Relaxed surfaces of PbOFK (P4/nmm)

Miller indices refer to the conventional cell with roughly a = 3.9 Å, c = 11.2 Å. A slab's termination, or an adsorbate's site, needn't be the most stable one. Unless it was free, the lattice is the bulk crystal's, which may come from another functional.

A (001) slab (2 F, 2 K, 2 O and 2 Pb atoms), relaxed in r2SCAN+rVV10 with the first 3 atoms held:
8
Lattice="3.8329 0 0 0 3.8329 0 0 0 24.1906" pbc="T T F"
Pb 0 1.916 10.274
K 1.916 0 13.783
F 0 1.916 13.851
Pb 1.916 0 7.782
O 0 0 9.027
O 1.916 1.916 9.027
F 1.916 0 16.35
K 0 1.916 16.407

A (001) slab (4 F, 4 K, 4 O and 4 Pb atoms), relaxed in r2SCAN+rVV10 with the first 8 atoms held:
16
Lattice="3.8329 0 0 0 3.8329 0 0 0 36.3294" pbc="T T F"
K 1.916 0 13.783
F 0 1.916 13.851
F 1.916 0 16.342
K 0 1.916 16.411
Pb 1.916 0 19.919
O 0 0 21.166
O 1.916 1.916 21.166
Pb 0 1.916 22.413
Pb 1.916 0 7.782
O 0 0 9.027
O 1.916 1.916 9.027
Pb 0 1.916 10.274
K 1.916 0 25.922
F 0 1.916 25.99
F 1.916 0 28.489
K 0 1.916 28.546
